Relaxed structures: Pbcn W2C(010) on R-3m B6P(10-11)

3 cells of W2C(010) on 3 of B6P(10-11), with [001] along [1-10-1]; the film is strained by +4.5% and +0.6% in the plane and −2.7% along its normal. The learned potential PET-MAD placed the film on the substrate, for up to three pairs of terminations. DFT then relaxed up to 6 Å on each side of the interface, with the rest of the substrate held and the rest of the film rigid, and the same atoms of each slab alone.

The interface (144 B, 24 C, 24 P and 48 W atoms), relaxed in r2SCAN+rVV10:
240
Lattice="5.2341 0 0 0.2464 14.7149 0 0 0 43.2" pbc="T T F"
P 1.048 4.36 6.614
P 2.875 9.265 6.614
P 4.702 14.17 6.614
B 3.554 2.469 7.404
B 0.147 7.374 7.404
B 1.974 12.279 7.404
B 2.199 1.526 7.461
B 4.026 6.431 7.461
B 0.619 11.336 7.461
B 3.708 0.77 7.812
B 2.019 3.204 7.813
B 0.3 5.675 7.812
B 3.846 8.109 7.813
B 2.127 10.58 7.812
B 0.438 13.014 7.813
B 4.657 2.037 8.686
B 3.535 3.653 8.686
B 1.25 6.941 8.686
B 5.362 8.558 8.686
B 3.077 11.846 8.686
B 1.955 13.463 8.686
B 2.183 0.376 8.758
B 1.116 1.918 8.757
B 4.01 5.281 8.758
B 2.943 6.823 8.757
B 0.602 10.186 8.758
B 4.769 11.728 8.757
B 3.676 0.843 9.591
B 2.073 3.152 9.592
B 0.269 5.748 9.591
B 3.9 8.057 9.592
B 2.096 10.653 9.591
B 0.493 12.962 9.592
B 3.642 2.53 10.055
B 0.235 7.434 10.055
B 2.062 12.339 10.055
B 2.183 1.517 10.239
B 4.01 6.422 10.239
B 0.603 11.327 10.239
P 1.09 4.393 10.645
P 2.917 9.298 10.645
P 4.743 14.203 10.645
P 4.639 3.222 11.531
P 1.231 8.127 11.531
P 3.058 13.032 11.531
B 1.724 1.198 11.903
B 3.551 6.103 11.903
B 5.378 11.008 11.903
B 0.253 0.176 12.111
B 2.08 5.081 12.111
B 3.907 9.986 12.111
B 0.229 1.857 12.579
B 3.647 4.471 12.579
B 2.055 6.762 12.579
B 0.24 9.376 12.579
B 3.882 11.667 12.579
B 2.066 14.281 12.579
B 2.794 0.799 13.391
B 1.724 2.339 13.391
B 4.621 5.704 13.391
B 3.551 7.244 13.391
B 1.214 10.609 13.391
B 5.378 12.149 13.391
B 4.513 0.641 13.512
B 2.176 4.006 13.512
B 1.106 5.546 13.512
B 4.003 8.911 13.512
B 2.933 10.451 13.512
B 0.595 13.816 13.512
B 0.253 1.874 14.324
B 3.671 4.488 14.324
B 2.08 6.779 14.324
B 0.264 9.393 14.324
B 3.907 11.684 14.324
B 2.091 14.298 14.324
B 1.82 1.264 14.792
B 3.647 6.169 14.792
B 0.24 11.074 14.792
B 0.349 0.242 15
B 2.176 5.147 15
B 4.003 10.052 15
P 4.496 3.123 15.372
P 1.088 8.028 15.372
P 2.915 12.933 15.372
P 2.812 1.953 16.269
P 4.639 6.858 16.269
P 1.231 11.763 16.269
B 1.724 4.834 16.641
B 3.551 9.739 16.641
B 5.378 14.644 16.641
B 0.253 3.812 16.849
B 2.08 8.717 16.849
B 3.907 13.622 16.849
B 3.636 0.588 17.317
B 1.82 3.202 17.317
B 0.229 5.493 17.317
B 3.647 8.107 17.317
B 2.055 10.398 17.317
B 0.24 13.012 17.317
B 5.131 1.07 18.129
B 2.794 4.435 18.129
B 1.724 5.975 18.129
B 4.621 9.34 18.129
B 3.551 10.88 18.129
B 1.214 14.245 18.129
B 0.349 2.737 18.25
B 4.513 4.277 18.25
B 2.176 7.642 18.25
B 1.106 9.182 18.25
B 4.003 12.547 18.25
B 2.933 14.087 18.25
B 3.66 0.605 19.062
B 1.845 3.219 19.062
B 0.253 5.51 19.062
B 3.671 8.124 19.062
B 2.08 10.415 19.062
B 0.264 13.029 19.062
B 1.82 4.9 19.53
B 3.647 9.805 19.53
B 5.474 14.71 19.53
B 0.349 3.878 19.738
B 2.176 8.783 19.738
B 4.003 13.688 19.738
P 2.655 1.86 20.118
P 4.508 6.768 20.112
P 1.09 11.66 20.085
P 0.956 0.691 21.014
P 2.815 5.594 21.012
P 4.664 10.488 21.002
B 5.102 3.57 21.405
B 1.752 8.448 21.416
B 3.548 13.384 21.358
B 2.081 12.336 21.546
B 3.616 2.571 21.614
B 0.273 7.441 21.593
B 3.658 11.755 22.006
B 2.051 14.023 22.008
B 5.178 1.932 22.079
B 3.617 4.255 22.093
B 1.831 6.809 22.092
B 0.272 9.134 22.073
B 4.606 13.008 22.832
B 0.908 3.162 22.904
B 5.121 4.691 22.918
B 2.814 8.034 22.931
B 1.806 9.572 22.915
B 2.215 11.238 22.938
B 1.087 12.809 22.907
B 3.518 14.518 22.865
B 3.665 1.47 22.99
B 2.613 3.06 22.998
B 0.341 6.352 22.983
B 4.521 7.932 22.969
B 3.681 11.782 23.717
B 2.065 14.023 23.721
B 5.164 1.886 23.824
B 0.315 9.2 23.809
B 3.634 4.274 23.867
B 1.828 6.808 23.866
B 5.198 3.544 24.325
B 3.61 13.431 24.308
B 3.575 2.628 24.443
B 0.259 7.549 24.358
B 1.875 8.452 24.407
B 2.156 12.389 24.353
P 0.689 0.379 24.776
P 4.796 10.698 24.765
P 2.735 5.548 25.2
C 2.9 2.639 25.942
C 2.559 8.47 25.903
C 2.834 12.867 26.131
W 4.487 4.136 26.277
W 0.972 6.939 26.297
W 4.629 13.903 26.329
W 0.99 2.019 26.426
W 4.466 9.055 26.415
W 1.061 11.862 26.355
W 1.944 4.39 27.376
W 3.523 6.679 27.383
C 0.117 5.533 27.615
C 0.048 0.6 27.703
W 1.872 9.209 27.749
C 5.401 10.447 27.715
W 3.697 11.662 27.741
W 2.004 14.111 27.731
W 3.59 1.849 27.762
W 4.466 4.322 29.146
C 2.732 5.528 29.077
C 2.662 0.612 29.213
W 0.97 1.841 29.199
W 1.003 6.739 29.151
W 4.483 9.208 29.197
C 2.795 10.44 29.215
W 1.093 11.666 29.204
W 4.613 14.106 29.204
W 1.835 4.312 30.604
W 3.626 6.744 30.606
W 3.575 1.857 30.657
C 0.082 3.098 30.68
C 0.144 7.957 30.683
W 1.885 9.198 30.659
W 3.737 11.648 30.674
C 0.235 12.885 30.711
W 1.969 14.121 30.67
C 2.689 3.076 32.122
C 2.771 7.981 32.122
C 2.853 12.886 32.122
W 0.94 1.814 32.158
W 4.438 4.337 32.156
W 1.022 6.719 32.158
W 4.52 9.242 32.156
W 1.104 11.623 32.158
W 4.603 14.147 32.156
C 0.03 0.623 33.626
W 3.538 1.867 33.626
W 1.837 4.282 33.625
C 0.112 5.528 33.626
W 3.621 6.772 33.626
W 1.919 9.187 33.625
C 0.194 10.433 33.626
W 3.703 11.677 33.626
W 2.002 14.091 33.625
W 0.945 1.838 35.11
W 4.434 4.311 35.111
W 1.027 6.743 35.11
W 4.516 9.216 35.111
W 1.109 11.648 35.11
W 4.598 14.121 35.111
C 2.648 0.622 35.155
C 2.73 5.527 35.155
C 2.812 10.432 35.155
W 3.609 2.097 36.369
W 1.775 4.056 36.368
W 3.691 7.002 36.369
W 1.857 8.961 36.368
W 3.773 11.906 36.369
W 1.939 13.866 36.368
C 0.074 3.076 36.687
C 0.156 7.981 36.687
C 0.238 12.886 36.687

The strained slab of Pbcn W2C(010) alone (24 C and 48 W atoms), relaxed in r2SCAN+rVV10:
72
Lattice="5.2341 0 0 0.2464 14.7149 0 0 0 24" pbc="T T F"
C 2.673 3.067 6.659
C 2.756 7.972 6.659
C 2.838 12.877 6.659
W 0.953 2.136 6.986
W 4.394 3.997 6.987
W 1.035 7.041 6.986
W 4.476 8.902 6.987
W 1.117 11.946 6.986
W 4.559 13.807 6.987
C 0.015 0.614 8.179
C 0.097 5.519 8.179
C 0.18 10.424 8.179
W 3.56 1.859 8.305
W 1.786 4.275 8.304
W 3.642 6.764 8.305
W 1.868 9.18 8.304
W 3.724 11.669 8.305
W 1.951 14.085 8.304
C 2.632 0.614 9.769
W 0.918 1.83 9.759
W 4.429 4.304 9.759
C 2.714 5.519 9.769
W 1 6.735 9.759
W 4.511 9.209 9.759
C 2.796 10.424 9.769
W 1.082 11.64 9.759
W 4.593 14.114 9.759
W 3.551 1.837 11.231
W 1.795 4.296 11.231
W 3.634 6.742 11.231
W 1.877 9.201 11.231
W 3.716 11.647 11.231
W 1.959 14.106 11.231
C 0.057 3.066 11.27
C 0.139 7.971 11.27
C 0.221 12.876 11.27
W 0.924 1.805 12.745
C 2.673 3.067 12.708
W 4.422 4.328 12.742
W 1.006 6.71 12.745
C 2.755 7.972 12.708
W 4.504 9.233 12.742
W 1.089 11.615 12.745
C 2.837 12.877 12.708
W 4.587 14.138 12.742
C 0.014 0.615 14.213
W 3.523 1.859 14.213
W 1.821 4.273 14.212
C 0.096 5.52 14.213
W 3.605 6.764 14.213
W 1.903 9.178 14.212
C 0.178 10.425 14.213
W 3.687 11.668 14.213
W 1.986 14.083 14.212
C 2.632 0.614 15.742
W 0.929 1.83 15.697
W 4.418 4.302 15.697
C 2.714 5.519 15.742
W 1.011 6.735 15.697
W 4.5 9.207 15.697
C 2.796 10.424 15.742
W 1.094 11.64 15.697
W 4.583 14.112 15.697
W 3.593 2.088 16.956
W 1.759 4.047 16.954
W 3.675 6.993 16.956
W 1.841 8.952 16.954
W 3.757 11.898 16.956
W 1.923 13.857 16.954
C 0.058 3.068 17.273
C 0.14 7.973 17.273
C 0.222 12.877 17.273

The interface (144 B, 24 C, 24 P and 48 W atoms), relaxed in r2SCAN+rVV10:
240
Lattice="5.2341 0 0 0.2464 14.7149 0 0 0 43.2" pbc="T T F"
P 1.048 4.36 6.653
P 2.875 9.265 6.653
P 4.702 14.17 6.653
B 3.554 2.469 7.442
B 0.147 7.374 7.442
B 1.974 12.279 7.442
B 2.199 1.526 7.499
B 4.026 6.431 7.499
B 0.619 11.336 7.499
B 3.708 0.77 7.85
B 2.019 3.204 7.852
B 0.3 5.675 7.85
B 3.846 8.109 7.852
B 2.127 10.58 7.85
B 0.438 13.014 7.852
B 4.657 2.037 8.724
B 3.535 3.653 8.724
B 1.25 6.941 8.724
B 5.362 8.558 8.724
B 3.077 11.846 8.724
B 1.955 13.463 8.724
B 2.183 0.376 8.797
B 1.116 1.918 8.796
B 4.01 5.281 8.797
B 2.943 6.823 8.796
B 0.602 10.186 8.797
B 4.769 11.728 8.796
B 3.676 0.843 9.63
B 2.073 3.152 9.631
B 0.269 5.748 9.63
B 3.9 8.057 9.631
B 2.096 10.653 9.63
B 0.493 12.962 9.631
B 3.642 2.53 10.093
B 0.235 7.434 10.093
B 2.062 12.339 10.093
B 2.183 1.517 10.278
B 4.01 6.422 10.278
B 0.603 11.327 10.278
P 1.09 4.393 10.683
P 2.917 9.298 10.683
P 4.743 14.203 10.683
P 4.639 3.222 11.57
P 1.231 8.127 11.57
P 3.058 13.032 11.57
B 1.724 1.198 11.942
B 3.551 6.103 11.942
B 5.378 11.008 11.942
B 0.253 0.176 12.15
B 2.08 5.081 12.15
B 3.907 9.986 12.15
B 0.229 1.857 12.617
B 3.647 4.471 12.617
B 2.055 6.762 12.617
B 0.24 9.376 12.617
B 3.882 11.667 12.617
B 2.066 14.281 12.617
B 2.794 0.799 13.429
B 1.724 2.339 13.429
B 4.621 5.704 13.429
B 3.551 7.244 13.429
B 1.214 10.609 13.429
B 5.378 12.149 13.429
B 4.513 0.641 13.551
B 2.176 4.006 13.551
B 1.106 5.546 13.551
B 4.003 8.911 13.551
B 2.933 10.451 13.551
B 0.595 13.816 13.551
B 0.253 1.874 14.363
B 3.671 4.488 14.363
B 2.08 6.779 14.363
B 0.264 9.393 14.363
B 3.907 11.684 14.363
B 2.091 14.298 14.363
B 1.82 1.264 14.831
B 3.647 6.169 14.831
B 0.24 11.074 14.831
B 0.349 0.242 15.038
B 2.176 5.147 15.038
B 4.003 10.052 15.038
P 4.496 3.123 15.41
P 1.088 8.028 15.41
P 2.915 12.933 15.41
P 2.812 1.953 16.308
P 4.639 6.858 16.308
P 1.231 11.763 16.308
B 1.724 4.834 16.68
B 3.551 9.739 16.68
B 5.378 14.644 16.68
B 0.253 3.812 16.888
B 2.08 8.717 16.888
B 3.907 13.622 16.888
B 3.636 0.588 17.355
B 1.82 3.202 17.355
B 0.229 5.493 17.355
B 3.647 8.107 17.355
B 2.055 10.398 17.355
B 0.24 13.012 17.355
B 5.131 1.07 18.167
B 2.794 4.435 18.167
B 1.724 5.975 18.167
B 4.621 9.34 18.167
B 3.551 10.88 18.167
B 1.214 14.245 18.167
B 0.349 2.737 18.289
B 4.513 4.277 18.289
B 2.176 7.642 18.289
B 1.106 9.182 18.289
B 4.003 12.547 18.289
B 2.933 14.087 18.289
B 3.66 0.605 19.101
B 1.845 3.219 19.101
B 0.253 5.51 19.101
B 3.671 8.124 19.101
B 2.08 10.415 19.101
B 0.264 13.029 19.101
B 1.82 4.9 19.569
B 3.647 9.805 19.569
B 5.474 14.71 19.569
B 0.349 3.878 19.776
B 2.176 8.783 19.776
B 4.003 13.688 19.776
P 2.657 1.843 20.135
P 4.485 6.76 20.118
P 1.108 11.678 20.174
P 2.803 5.591 21.02
P 0.983 0.682 21.071
P 4.65 10.498 21.067
B 5.104 3.553 21.404
B 1.719 8.468 21.43
B 3.586 13.392 21.442
B 3.645 2.527 21.592
B 0.23 7.452 21.574
B 2.109 12.365 21.678
B 3.603 4.208 22.037
B 1.781 6.818 22.049
B 5.205 1.938 22.11
B 0.24 9.114 22.099
B 3.681 11.762 22.13
B 2.104 14.065 22.148
B 5.085 4.688 22.848
B 2.625 3.015 22.947
B 0.908 3.205 22.919
B 0.28 6.32 22.898
B 2.749 8.015 22.927
B 4.681 13.035 22.932
B 3.626 14.538 22.924
B 3.734 1.484 22.996
B 4.467 7.843 22.971
B 1.75 9.566 22.998
B 2.197 11.293 23.102
B 1.157 12.864 23.074
B 3.612 4.281 23.751
B 1.729 6.722 23.756
B 0.264 9.001 23.84
B 5.198 2.018 23.888
B 3.767 11.816 23.864
B 2.197 14.133 23.905
B 3.584 2.703 24.413
B 5.164 3.718 24.355
B 0.166 7.319 24.415
B 3.843 13.519 24.414
B 1.796 8.276 24.452
B 2.267 12.506 24.532
P 4.363 10.18 24.688
P 2.559 5.426 24.811
P 1.062 0.834 24.974
C 2.654 2.935 25.951
C 2.433 8.005 26.015
C 2.093 12.459 26.134
W 0.424 13.677 26.225
W 4.152 1.515 26.338
W 0.987 4.203 26.346
W 4.025 6.606 26.361
W 0.707 9.077 26.384
W 3.853 11.4 26.489
W 1.597 1.572 27.281
C 5.079 2.801 27.613
W 3.417 4.177 27.612
W 1.528 6.508 27.622
W 3.166 13.879 27.649
C 5.028 7.864 27.693
W 3.211 9.05 27.718
W 1.382 11.353 27.767
C 4.909 12.642 27.796
C 2.154 0.484 29.086
C 2.376 5.292 29.114
W 3.905 1.737 29.179
W 0.619 3.997 29.183
W 4.133 6.591 29.164
W 0.699 13.855 29.194
W 0.656 8.929 29.265
C 2.352 10.209 29.257
W 4.051 11.487 29.271
C 4.817 0.448 30.589
W 1.357 1.69 30.615
W 3.204 4.059 30.625
C 4.967 5.318 30.603
W 1.515 6.558 30.617
W 3.259 8.932 30.641
W 3.297 13.897 30.596
C 4.994 10.219 30.652
W 1.482 11.523 30.673
C 2.262 2.878 32.15
C 2.345 7.783 32.15
C 2.427 12.688 32.15
W 3.989 1.61 32.151
W 0.536 4.146 32.155
W 4.071 6.515 32.151
W 0.618 9.051 32.155
W 4.153 11.42 32.151
W 0.701 13.956 32.155
W 1.377 1.598 33.571
C 4.881 2.876 33.596
W 3.148 4.153 33.572
W 1.46 6.503 33.571
C 4.963 7.781 33.596
W 3.23 9.058 33.572
W 1.542 11.408 33.571
C 5.046 12.686 33.596
W 3.312 13.963 33.572
C 2.226 0.426 35.133
C 2.308 5.33 35.133
C 2.39 10.235 35.133
W 3.95 1.769 35.16
W 0.586 3.979 35.164
W 4.032 6.674 35.16
W 0.668 8.884 35.164
W 4.114 11.579 35.16
W 0.75 13.789 35.164
W 1.173 1.707 36.322
W 3.363 4.044 36.32
W 1.255 6.612 36.322
W 3.445 8.949 36.32
W 1.337 11.517 36.322
W 3.527 13.854 36.32
C 4.841 0.424 36.633
C 4.923 5.329 36.633
C 5.005 10.234 36.633

The strained slab of Pbcn W2C(010) alone (24 C and 48 W atoms), relaxed in r2SCAN+rVV10:
72
Lattice="5.2341 0 0 0.2464 14.7149 0 0 0 24" pbc="T T F"
C 2.267 2.785 6.75
C 2.349 7.69 6.75
C 2.431 12.595 6.75
W 3.812 1.475 7.071
W 0.722 4.096 7.071
W 3.894 6.38 7.071
W 0.804 9.001 7.071
W 3.976 11.285 7.071
W 0.886 13.906 7.071
W 1.341 1.457 8.194
C 4.884 2.785 8.211
W 3.193 4.114 8.194
W 1.423 6.362 8.194
C 4.966 7.69 8.21
W 3.275 9.019 8.194
W 1.506 11.267 8.194
C 5.048 12.595 8.21
W 3.357 13.924 8.194
C 2.226 0.333 9.751
W 3.997 1.646 9.799
W 0.537 3.925 9.799
C 2.308 5.238 9.751
W 4.079 6.551 9.799
W 0.619 8.83 9.799
C 2.39 10.143 9.751
W 4.161 11.456 9.799
W 0.701 13.736 9.799
C 4.843 0.333 11.21
W 1.376 1.593 11.23
W 3.158 3.979 11.23
C 4.925 5.238 11.21
W 1.458 6.498 11.23
W 3.241 8.884 11.23
C 5.007 10.143 11.21
W 1.54 11.402 11.23
W 3.323 13.788 11.23
W 3.993 1.518 12.747
C 2.266 2.786 12.745
W 4.075 6.423 12.747
C 2.349 7.691 12.745
W 4.157 11.328 12.747
C 2.431 12.596 12.745
W 0.54 4.054 12.751
W 0.622 8.959 12.751
W 0.705 13.864 12.751
W 1.382 1.507 14.166
C 4.885 2.785 14.192
W 3.152 4.062 14.168
W 1.464 6.412 14.166
C 4.968 7.69 14.192
W 3.234 8.967 14.168
W 1.546 11.317 14.166
C 5.05 12.595 14.192
W 3.316 13.872 14.168
C 2.23 0.334 15.729
C 2.312 5.239 15.729
C 2.394 10.144 15.729
W 3.954 1.678 15.756
W 0.59 3.888 15.76
W 4.036 6.583 15.756
W 0.672 8.793 15.76
W 4.118 11.488 15.756
W 0.754 13.698 15.76
W 1.177 1.615 16.918
W 3.367 3.952 16.916
W 1.259 6.52 16.918
W 3.449 8.857 16.916
W 1.341 11.425 16.918
W 3.531 13.762 16.916
C 4.845 0.333 17.229
C 4.927 5.238 17.229
C 5.009 10.143 17.229
